Relaxed structures from a DFT study of O3 adsorbed on TiN(111), with a full layer of O in the places of the next N

They can include metastable forms and reference structures, such as a clean host or a free molecule. Learned potentials proposed many of the starting structures, and made any amorphous part.

A slab (N36O27Ti48), relaxed in r2SCAN+rVV10 with the first 48 atoms held:
111
Lattice="10.3475 0 0 -5.1737 8.9612 0 0 0 26" pbc="T T F"
O 1.725 0 5
O 6.898 0 5
O -0.862 1.494 5
O 4.311 1.494 5
O 1.725 2.987 5
O 6.898 2.987 5
O -0.862 4.481 5
O 4.311 4.481 5
O -3.449 5.974 5
O 1.725 5.974 5
O -0.862 7.468 5
O 4.311 7.468 5
Ti 3.449 0 5.95
Ti 8.623 0 5.95
Ti 0.862 1.494 5.95
Ti 6.036 1.494 5.95
Ti -1.725 2.987 5.95
Ti 3.449 2.987 5.95
Ti 0.862 4.481 5.95
Ti 6.036 4.481 5.95
Ti -1.725 5.974 5.95
Ti 3.449 5.974 5.95
Ti -4.311 7.468 5.95
Ti 0.862 7.468 5.95
N 0 0 7.17
N 5.174 0 7.17
N 2.587 1.494 7.17
N 7.761 1.494 7.17
N 0 2.987 7.17
N 5.174 2.987 7.17
N -2.587 4.481 7.17
N 2.587 4.481 7.17
N 0 5.974 7.17
N 5.174 5.974 7.17
N -2.587 7.468 7.17
N 2.587 7.468 7.17
Ti 1.725 0 8.389
Ti 6.898 0 8.389
Ti -0.862 1.494 8.389
Ti 4.311 1.494 8.389
Ti 1.725 2.987 8.389
Ti 6.898 2.987 8.389
Ti -0.862 4.481 8.389
Ti 4.311 4.481 8.389
Ti -3.449 5.974 8.389
Ti 1.725 5.974 8.389
Ti -0.862 7.468 8.389
Ti 4.311 7.468 8.389
N 3.436 0.003 9.602
N 8.633 0.004 9.62
N 0.856 1.484 9.616
N 6.021 1.493 9.605
N -1.709 2.967 9.605
N 3.449 2.995 9.6
N 0.863 4.476 9.612
N 6.037 4.487 9.61
N -1.723 5.973 9.599
N 3.464 6.001 9.607
N -4.317 7.484 9.613
N 0.845 7.473 9.604
Ti 5.123 0.004 10.808
Ti 2.55 1.547 10.824
Ti 7.729 1.48 10.786
Ti 5.16 3.002 10.82
Ti -2.549 4.439 10.776
Ti 2.63 4.533 10.777
Ti -0.01 5.974 10.822
Ti -2.625 7.433 10.821
Ti 2.553 7.495 10.782
Ti 0.057 0.007 10.935
Ti 0.024 2.949 10.868
Ti 5.201 6.031 10.865
N 1.814 0.005 11.925
N 6.874 0.003 12.029
N 4.289 1.494 12.048
N 9.435 1.474 12.037
N 6.898 2.968 12.044
N 1.761 3.063 12.005
N -0.865 4.476 12.044
N 4.309 4.494 12.041
N 6.931 5.908 11.999
N 1.723 6 12.039
N -0.883 7.479 12.048
N 4.257 7.492 12.028
Ti 3.298 0.011 13.202
Ti 6.044 4.533 13.247
Ti 3.478 6 13.24
Ti -1.692 2.977 13.251
Ti 3.385 2.963 13.288
Ti 0.866 4.433 13.265
Ti -1.776 5.997 13.25
Ti 6.068 1.5 13.393
Ti 0.881 7.481 13.401
Ti 3.69 8.953 13.355
O 5.191 0.005 14.182
O 7.768 1.468 14.204
O 5.181 2.97 14.166
O 2.567 4.471 14.195
O 7.732 4.505 14.2
O 0.006 6.004 14.169
O 2.584 7.487 14.199
O 2.642 1.505 14.312
O -0.057 3.098 14.317
O 5.11 5.885 14.326
O -2.564 7.477 14.302
O 5.119 8.892 14.55
Ti 0.863 1.596 15.13
Ti 6.143 7.215 15.239
O 0.934 1.816 16.713
O -3.772 6.589 16.855
O -4.374 7.903 16.911

A slab (N36O27Ti48), relaxed in r2SCAN+rVV10 with the first 48 atoms held:
111
Lattice="10.3475 0 0 -5.1737 8.9612 0 0 0 26" pbc="T T F"
O 1.725 0 5
O 6.898 0 5
O -0.862 1.494 5
O 4.311 1.494 5
O 1.725 2.987 5
O 6.898 2.987 5
O -0.862 4.481 5
O 4.311 4.481 5
O -3.449 5.974 5
O 1.725 5.974 5
O -0.862 7.468 5
O 4.311 7.468 5
Ti 3.449 0 5.95
Ti 8.623 0 5.95
Ti 0.862 1.494 5.95
Ti 6.036 1.494 5.95
Ti -1.725 2.987 5.95
Ti 3.449 2.987 5.95
Ti 0.862 4.481 5.95
Ti 6.036 4.481 5.95
Ti -1.725 5.974 5.95
Ti 3.449 5.974 5.95
Ti -4.311 7.468 5.95
Ti 0.862 7.468 5.95
N 0 0 7.17
N 5.174 0 7.17
N 2.587 1.494 7.17
N 7.761 1.494 7.17
N 0 2.987 7.17
N 5.174 2.987 7.17
N -2.587 4.481 7.17
N 2.587 4.481 7.17
N 0 5.974 7.17
N 5.174 5.974 7.17
N -2.587 7.468 7.17
N 2.587 7.468 7.17
Ti 1.725 0 8.389
Ti 6.898 0 8.389
Ti -0.862 1.494 8.389
Ti 4.311 1.494 8.389
Ti 1.725 2.987 8.389
Ti 6.898 2.987 8.389
Ti -0.862 4.481 8.389
Ti 4.311 4.481 8.389
Ti -3.449 5.974 8.389
Ti 1.725 5.974 8.389
Ti -0.862 7.468 8.389
Ti 4.311 7.468 8.389
N 3.439 0 9.604
N 8.632 0 9.615
N 0.858 1.481 9.613
N 6.018 1.493 9.603
N -1.709 2.97 9.603
N 3.453 2.996 9.604
N 0.86 4.476 9.612
N 6.039 4.487 9.613
N -1.726 5.972 9.602
N 3.465 5.996 9.603
N -4.314 7.481 9.615
N 0.84 7.47 9.605
Ti 5.132 0.008 10.821
Ti 2.556 1.547 10.823
Ti 7.729 1.481 10.767
Ti 5.17 2.996 10.819
Ti -2.545 4.437 10.786
Ti 2.619 4.532 10.768
Ti -0.018 5.961 10.822
Ti -2.619 7.43 10.832
Ti 2.552 7.481 10.767
Ti 0.065 0.005 10.931
Ti 0.026 2.939 10.872
Ti 5.194 6.031 10.87
N 1.809 0.002 11.931
N 6.885 0.002 12.035
N 9.429 1.483 12.018
N 6.895 2.972 12.045
N 1.759 3.067 11.997
N 4.315 4.506 12.05
N 6.939 5.901 12.006
N 1.722 5.993 12.036
N 4.24 7.486 12.005
N 4.292 1.493 12.054
N -0.86 4.471 12.051
N -0.881 7.471 12.06
Ti 3.292 0.003 13.208
Ti 8.723 0.005 13.237
Ti -1.697 2.97 13.242
Ti 3.388 2.991 13.248
Ti 0.866 4.42 13.268
Ti 6.045 4.601 13.314
Ti -1.787 6.017 13.286
Ti 3.497 6.025 13.289
Ti 6.038 1.532 13.406
Ti 0.848 7.473 13.396
O 5.185 0.01 14.183
O 7.738 1.49 14.205
O 5.178 2.997 14.179
O 2.578 4.491 14.194
O 7.744 4.484 14.2
O 0.014 5.98 14.181
O 2.56 7.465 14.201
O 2.574 1.532 14.258
O -0.011 3.018 14.349
O 5.15 5.987 14.266
O -2.522 7.447 14.338
O 4.991 8.936 14.471
Ti 0.826 1.422 15.032
Ti -4.159 7.357 15.431
O 1.608 0.178 16.335
O 6.266 6.42 16.729
O 0.658 1.165 16.821

A slab (N36O27Ti48), relaxed in rev-vdW-DF2 with the first 48 atoms held:
111
Lattice="10.362 0 0 -5.181 8.9737 0 0 0 26.0364" pbc="T T F"
O 1.727 0 5.007
O 6.908 0 5.007
O -0.863 1.496 5.007
O 4.317 1.496 5.007
O 1.727 2.991 5.007
O 6.908 2.991 5.007
O -0.863 4.487 5.007
O 4.317 4.487 5.007
O -3.454 5.982 5.007
O 1.727 5.982 5.007
O -0.863 7.479 5.007
O 4.317 7.479 5.007
Ti 3.454 0 5.958
Ti 8.635 0 5.958
Ti 0.863 1.496 5.958
Ti 6.045 1.496 5.958
Ti -1.727 2.991 5.958
Ti 3.454 2.991 5.958
Ti 0.863 4.487 5.958
Ti 6.045 4.487 5.958
Ti -1.727 5.982 5.958
Ti 3.454 5.982 5.958
Ti -4.317 7.479 5.958
Ti 0.863 7.479 5.958
N 0 0 7.18
N 5.181 0 7.18
N 2.591 1.496 7.18
N 7.772 1.496 7.18
N 0 2.991 7.18
N 5.181 2.991 7.18
N -2.591 4.487 7.18
N 2.591 4.487 7.18
N 0 5.982 7.18
N 5.181 5.982 7.18
N -2.591 7.479 7.18
N 2.591 7.479 7.18
Ti 1.727 0 8.401
Ti 6.908 0 8.401
Ti -0.863 1.496 8.401
Ti 4.317 1.496 8.401
Ti 1.727 2.991 8.401
Ti 6.908 2.991 8.401
Ti -0.863 4.487 8.401
Ti 4.317 4.487 8.401
Ti -3.454 5.982 8.401
Ti 1.727 5.982 8.401
Ti -0.863 7.479 8.401
Ti 4.317 7.479 8.401
N 0.865 1.487 9.624
N 6.046 1.498 9.627
N -1.718 2.978 9.612
N 3.465 3.01 9.614
N 0.865 4.489 9.627
N 6.044 4.497 9.624
N -1.732 5.991 9.623
N 3.462 5.986 9.625
N -4.317 7.481 9.617
N 0.847 7.48 9.615
N -1.732 8.97 9.625
N 3.463 8.972 9.623
Ti 5.165 0 10.839
Ti 2.615 1.535 10.782
Ti 7.792 1.486 10.838
Ti 0.006 2.973 10.835
Ti 5.189 3.017 10.832
Ti -2.567 4.458 10.778
Ti 2.607 4.504 10.84
Ti -0.019 5.992 10.834
Ti 2.552 7.481 10.783
Ti 5.205 6.027 10.883
Ti -2.633 7.486 10.881
Ti -5.156 8.943 10.884
N 1.759 0.056 12.022
N -3.415 5.923 12.01
N 4.257 7.483 12.021
N 6.902 0.002 12.071
N -0.862 1.499 12.069
N 4.316 1.505 12.07
N 1.734 2.999 12.068
N 6.914 2.989 12.066
N -0.859 4.482 12.066
N 4.324 4.498 12.077
N 1.723 5.99 12.072
N -0.869 7.48 12.076
Ti 0.875 1.442 13.245
Ti 3.51 8.945 13.248
Ti -1.724 3.017 13.331
Ti 3.451 2.979 13.341
Ti 6.058 4.583 13.275
Ti -1.804 6.032 13.278
Ti 3.55 6.045 13.288
Ti 0.89 7.489 13.337
Ti -1.814 8.93 13.285
Ti 6.048 1.502 13.409
Ti 0.872 4.506 13.408
O 5.183 0.011 14.23
O 2.591 1.494 14.249
O 7.758 1.506 14.232
O 0.004 3.013 14.23
O 5.187 2.984 14.232
O -2.592 4.494 14.248
O 2.586 4.49 14.231
O 0.004 5.976 14.232
O 5.218 5.997 14.302
O -2.615 7.458 14.303
O 2.599 7.478 14.25
O -0.016 0.037 14.357
Ti -4.374 7.587 15.296
O 5.054 6.886 16.792
O -3.311 8.044 16.799
O 5.632 8.187 17.13

A slab (N36O27Ti48), relaxed in vdW-DF2 with the first 48 atoms held:
111
Lattice="10.6041 0 0 -5.3021 9.1834 0 0 0 26.6448" pbc="T T F"
O 1.768 0 5.124
O 7.069 0 5.124
O -0.883 1.531 5.124
O 4.418 1.531 5.124
O 1.768 3.061 5.124
O 7.069 3.061 5.124
O -0.883 4.592 5.124
O 4.418 4.592 5.124
O -3.535 6.122 5.124
O 1.768 6.122 5.124
O -0.883 7.653 5.124
O 4.418 7.653 5.124
Ti 3.534 0 6.098
Ti 8.837 0 6.098
Ti 0.883 1.531 6.098
Ti 6.186 1.531 6.098
Ti -1.768 3.061 6.098
Ti 3.534 3.061 6.098
Ti 0.883 4.592 6.098
Ti 6.186 4.592 6.098
Ti -1.768 6.122 6.098
Ti 3.534 6.122 6.098
Ti -4.418 7.653 6.098
Ti 0.883 7.653 6.098
N 0 0 7.348
N 5.302 0 7.348
N 2.651 1.531 7.348
N 7.953 1.531 7.348
N 0 3.061 7.348
N 5.302 3.061 7.348
N -2.651 4.592 7.348
N 2.651 4.592 7.348
N 0 6.122 7.348
N 5.302 6.122 7.348
N -2.651 7.653 7.348
N 2.651 7.653 7.348
Ti 1.768 0 8.597
Ti 7.069 0 8.597
Ti -0.883 1.531 8.597
Ti 4.418 1.531 8.597
Ti 1.768 3.061 8.597
Ti 7.069 3.061 8.597
Ti -0.883 4.592 8.597
Ti 4.418 4.592 8.597
Ti -3.535 6.122 8.597
Ti 1.768 6.122 8.597
Ti -0.883 7.653 8.597
Ti 4.418 7.653 8.597
N 0.885 1.522 9.849
N -1.757 3.046 9.837
N 3.547 3.081 9.84
N 6.186 4.601 9.848
N -1.773 6.129 9.847
N 3.541 6.125 9.849
N -4.418 7.655 9.837
N 0.865 7.654 9.841
N -1.771 9.179 9.85
N 3.542 9.18 9.848
N 6.188 1.532 9.854
N 0.884 4.593 9.854
Ti 2.681 1.575 11.022
Ti -2.626 4.556 11.018
Ti 2.605 7.652 11.024
Ti 5.279 0 11.096
Ti 7.977 1.514 11.096
Ti 0.009 3.035 11.093
Ti 5.315 3.092 11.088
Ti 2.67 4.613 11.097
Ti -0.028 6.13 11.089
Ti 5.332 6.178 11.148
Ti -2.708 7.661 11.146
Ti -5.269 9.139 11.149
N 1.808 0.07 12.289
N -0.879 1.529 12.347
N 4.416 1.547 12.344
N 1.78 3.068 12.344
N 7.082 3.055 12.34
N -0.882 4.579 12.34
N -3.488 6.048 12.278
N 1.756 6.132 12.347
N 4.342 7.657 12.289
N 1.758 9.18 12.348
N 4.429 4.609 12.355
N -0.897 7.654 12.354
Ti 0.892 1.462 13.548
Ti 6.194 4.707 13.581
Ti -1.861 6.186 13.586
Ti 3.654 6.188 13.597
Ti -1.869 9.124 13.591
Ti 3.608 9.15 13.553
Ti 3.521 3.027 13.667
Ti -1.773 3.107 13.657
Ti 0.936 7.664 13.662
Ti 6.19 1.537 13.765
Ti 0.894 4.615 13.762
O 5.309 0.012 14.536
O 7.937 1.545 14.539
O 5.308 3.05 14.539
O 0.003 3.089 14.536
O 2.645 4.592 14.537
O 0.007 6.115 14.539
O 2.655 1.531 14.56
O -2.651 4.597 14.558
O 5.348 6.148 14.625
O -2.689 7.632 14.625
O 2.658 7.65 14.561
O -0.006 0.02 14.679
Ti -4.477 7.769 15.651
O 5.164 7.06 17.159
O -3.386 8.254 17.16
O -4.844 8.397 17.533

A slab (N36O27Ti48), relaxed in rev-vdW-DF2 with the first 48 atoms held:
111
Lattice="10.362 0 0 -5.181 8.9737 0 0 0 26.0364" pbc="T T F"
O 1.727 0 5.007
O 6.908 0 5.007
O -0.863 1.496 5.007
O 4.317 1.496 5.007
O 1.727 2.991 5.007
O 6.908 2.991 5.007
O -0.863 4.487 5.007
O 4.317 4.487 5.007
O -3.454 5.982 5.007
O 1.727 5.982 5.007
O -0.863 7.479 5.007
O 4.317 7.479 5.007
Ti 3.454 0 5.958
Ti 8.635 0 5.958
Ti 0.863 1.496 5.958
Ti 6.045 1.496 5.958
Ti -1.727 2.991 5.958
Ti 3.454 2.991 5.958
Ti 0.863 4.487 5.958
Ti 6.045 4.487 5.958
Ti -1.727 5.982 5.958
Ti 3.454 5.982 5.958
Ti -4.317 7.479 5.958
Ti 0.863 7.479 5.958
N 0 0 7.18
N 5.181 0 7.18
N 2.591 1.496 7.18
N 7.772 1.496 7.18
N 0 2.991 7.18
N 5.181 2.991 7.18
N -2.591 4.487 7.18
N 2.591 4.487 7.18
N 0 5.982 7.18
N 5.181 5.982 7.18
N -2.591 7.479 7.18
N 2.591 7.479 7.18
Ti 1.727 0 8.401
Ti 6.908 0 8.401
Ti -0.863 1.496 8.401
Ti 4.317 1.496 8.401
Ti 1.727 2.991 8.401
Ti 6.908 2.991 8.401
Ti -0.863 4.487 8.401
Ti 4.317 4.487 8.401
Ti -3.454 5.982 8.401
Ti 1.727 5.982 8.401
Ti -0.863 7.479 8.401
Ti 4.317 7.479 8.401
N 3.444 0.001 9.618
N 8.645 0.001 9.627
N 0.86 1.484 9.625
N 6.026 1.496 9.616
N -1.711 2.974 9.615
N 3.458 3 9.616
N 0.862 4.482 9.624
N 6.047 4.493 9.626
N -1.728 5.98 9.614
N 3.47 6.005 9.615
N -4.32 7.491 9.627
N 0.842 7.48 9.617
Ti 5.142 0.008 10.836
Ti 2.563 1.548 10.835
Ti 7.741 1.483 10.783
Ti 5.177 3.001 10.836
Ti -2.55 4.444 10.8
Ti 2.623 4.538 10.785
Ti -0.016 5.971 10.838
Ti -2.62 7.44 10.844
Ti 2.556 7.491 10.784
Ti 0.064 0.005 10.937
Ti 0.023 2.947 10.883
Ti 5.2 6.037 10.88
N 1.807 0.001 11.951
N 9.448 1.485 12.035
N 1.758 3.066 12.015
N 6.945 5.914 12.023
N 4.253 7.497 12.024
N 6.898 0.003 12.053
N 4.298 1.494 12.071
N 6.905 2.977 12.062
N -0.861 4.479 12.065
N 4.321 4.511 12.066
N 1.725 6.002 12.053
N -0.881 7.482 12.075
Ti 3.293 0.002 13.225
Ti 8.732 0.005 13.253
Ti -1.702 2.975 13.257
Ti 3.391 2.992 13.267
Ti 0.868 4.428 13.284
Ti 6.053 4.606 13.329
Ti -1.787 6.022 13.299
Ti 3.503 6.031 13.304
Ti 6.045 1.532 13.424
Ti 0.85 7.482 13.413
O 5.193 0.009 14.212
O 7.751 1.494 14.231
O 5.183 3.001 14.207
O 2.581 4.495 14.22
O 7.755 4.492 14.226
O 0.014 5.988 14.209
O 2.568 7.476 14.227
O 2.572 1.529 14.282
O 5.161 5.999 14.291
O -0.013 3.026 14.376
O -2.524 7.456 14.364
O 5 8.95 14.498
Ti 0.818 1.429 15.072
Ti -4.159 7.368 15.465
O 1.613 0.19 16.389
O 6.278 6.427 16.776
O 0.637 1.167 16.873

A slab (N36O27Ti48), relaxed in vdW-DF2 with the first 48 atoms held:
111
Lattice="10.6041 0 0 -5.3021 9.1834 0 0 0 26.6448" pbc="T T F"
O 1.768 0 5.124
O 7.069 0 5.124
O -0.883 1.531 5.124
O 4.418 1.531 5.124
O 1.768 3.061 5.124
O 7.069 3.061 5.124
O -0.883 4.592 5.124
O 4.418 4.592 5.124
O -3.535 6.122 5.124
O 1.768 6.122 5.124
O -0.883 7.653 5.124
O 4.418 7.653 5.124
Ti 3.534 0 6.098
Ti 8.837 0 6.098
Ti 0.883 1.531 6.098
Ti 6.186 1.531 6.098
Ti -1.768 3.061 6.098
Ti 3.534 3.061 6.098
Ti 0.883 4.592 6.098
Ti 6.186 4.592 6.098
Ti -1.768 6.122 6.098
Ti 3.534 6.122 6.098
Ti -4.418 7.653 6.098
Ti 0.883 7.653 6.098
N 0 0 7.348
N 5.302 0 7.348
N 2.651 1.531 7.348
N 7.953 1.531 7.348
N 0 3.061 7.348
N 5.302 3.061 7.348
N -2.651 4.592 7.348
N 2.651 4.592 7.348
N 0 6.122 7.348
N 5.302 6.122 7.348
N -2.651 7.653 7.348
N 2.651 7.653 7.348
Ti 1.768 0 8.597
Ti 7.069 0 8.597
Ti -0.883 1.531 8.597
Ti 4.418 1.531 8.597
Ti 1.768 3.061 8.597
Ti 7.069 3.061 8.597
Ti -0.883 4.592 8.597
Ti 4.418 4.592 8.597
Ti -3.535 6.122 8.597
Ti 1.768 6.122 8.597
Ti -0.883 7.653 8.597
Ti 4.418 7.653 8.597
N 3.528 -0.001 9.836
N 0.88 1.516 9.847
N 6.165 1.529 9.843
N -1.752 3.039 9.84
N 3.54 3.072 9.841
N 0.883 4.589 9.85
N -1.768 6.117 9.839
N 3.551 6.147 9.841
N 0.859 7.654 9.844
N 3.535 9.182 9.847
N 6.19 4.594 9.852
N -4.42 7.665 9.85
Ti 7.913 1.507 11.031
Ti 2.693 4.653 11.036
Ti 2.605 7.667 11.036
Ti 5.248 0.007 11.097
Ti 2.615 1.599 11.088
Ti 0.031 2.992 11.148
Ti 5.297 3.069 11.098
Ti -2.6 4.536 11.052
Ti -0.02 6.103 11.099
Ti 5.323 6.194 11.148
Ti -2.69 7.595 11.1
Ti 0.087 0.002 11.218
N 1.862 0.001 12.208
N 4.388 1.532 12.348
N 9.654 1.514 12.299
N 7.07 3.036 12.334
N 1.809 3.154 12.282
N -0.874 4.57 12.34
N 4.427 4.626 12.347
N 7.117 6.037 12.294
N 1.765 6.145 12.323
N 4.341 7.676 12.293
N 1.75 9.182 12.315
N -0.912 7.652 12.355
Ti 3.362 0.011 13.505
Ti 8.975 0.002 13.564
Ti 3.458 3.046 13.591
Ti -1.739 3.054 13.57
Ti 0.885 4.516 13.589
Ti 6.194 4.735 13.641
Ti -1.847 6.191 13.633
Ti 3.595 6.163 13.628
Ti 6.202 1.574 13.778
Ti 0.882 7.656 13.764
O 5.329 0.01 14.524
O 7.932 1.525 14.541
O 5.308 3.066 14.514
O 2.646 4.605 14.524
O 7.945 4.594 14.527
O 0.014 6.134 14.511
O 2.627 7.655 14.538
O 2.614 1.571 14.608
O 5.285 6.15 14.624
O 0.002 3.073 14.698
O -2.607 7.627 14.688
O 10.435 0.004 14.816
Ti 0.845 1.471 15.432
Ti -4.244 7.531 15.836
O 1.628 0.169 16.771
O 6.505 6.54 17.128
O 0.658 1.224 17.261
